Relaxed structures: In0.3125Ga0.6875As0.4375P0.5625/AlAs0.875P0.125 on GaAs(001)

Each layer is strained to the substrate's lattice, and an alloy is one quasirandom cell.

A superlattice of the two layers (Al24As32Ga15In9P16), relaxed in r2SCAN:
96
Lattice="7.9917 0 0 0 7.9917 0 0 0 33.947" pbc="T T T"
In 7.986 0.024 0.606
Ga 7.968 3.964 0.628
Ga 3.997 0.009 0.653
Ga 4.018 3.982 0.695
P 1.966 3.997 1.908
P 6.028 3.913 2.03
P 2.081 7.984 2
As 5.914 0.094 2.157
In 1.985 2.025 3.467
In 1.952 5.962 3.488
Ga 6.01 2.089 3.55
In 6.049 5.921 3.582
As 4.061 2.122 4.994
As 7.934 2.002 5.074
As 3.966 5.894 5.078
P 0.038 5.996 5.141
In 3.965 0.032 6.514
Ga 0.044 4.038 6.469
Ga 3.946 3.988 6.521
Ga 0.033 7.952 6.487
P 1.99 3.996 7.847
As 5.994 4.01 7.853
P 1.89 7.988 7.956
As 6.098 7.977 7.973
Ga 1.939 2.037 9.196
Ga 1.987 5.95 9.245
Ga 6.047 2.037 9.278
Ga 5.995 5.952 9.323
As 3.97 1.999 10.595
P 0.021 2.116 10.564
P 0.006 5.873 10.582
P 3.984 5.978 10.618
In 0.034 0.008 11.941
Ga 0 3.984 11.988
Ga 3.994 4.024 11.995
Ga 3.953 7.946 11.968
P 5.997 3.925 13.331
P 1.993 4.01 13.277
As 5.903 0.073 13.419
P 2.087 7.967 13.377
In 2.024 2.027 14.822
Ga 5.972 2.067 14.81
In 6.018 5.931 14.879
In 1.975 5.955 14.879
As 7.893 2.018 16.321
As 4.1 2.039 16.372
P 7.987 5.975 16.447
As 4 5.965 16.48
Al 7.967 7.974 17.705
Al 4.023 0.028 17.76
Al 4.054 3.977 17.85
Al 7.938 4.013 17.764
As 1.984 0.024 19.119
As 6.011 0.003 19.171
As 1.978 3.976 19.151
P 6.018 3.996 19.185
Al 6.014 2.038 20.542
Al 1.994 6.001 20.526
Al 6.001 5.956 20.534
Al 1.981 1.995 20.568
As 4.003 2.003 21.943
As 0.004 5.991 21.948
As 3.995 5.99 21.936
As 7.987 2.002 21.988
Al 4.001 7.991 23.348
Al 0.005 4.012 23.38
Al 3.993 3.997 23.356
Al 7.99 7.977 23.372
As 2.008 4.006 24.781
As 5.986 4.007 24.775
As 2.007 7.981 24.774
As 5.987 7.98 24.769
Al 1.998 2 26.172
Al 5.995 1.993 26.162
Al 2.039 5.991 26.208
Al 5.955 5.998 26.198
As 4.001 1.994 27.567
As 7.988 2.001 27.584
P 4.003 5.996 27.558
As 7.987 5.989 27.576
Al 4.037 4.042 28.917
Al 3.995 7.944 28.928
Al 7.951 4.001 29
Al 0.002 7.986 28.983
As 2.035 4.014 30.319
P 5.958 4.006 30.313
As 2.017 7.973 30.378
As 5.975 7.981 30.36
Al 2.038 2.025 31.73
Al 5.952 2.059 31.687
Al 5.969 5.932 31.711
Al 2.024 5.963 31.786
As 7.979 2.101 33.025
As 7.963 5.886 33.092
As 4.008 2.012 33.179
As 4.028 5.976 33.208
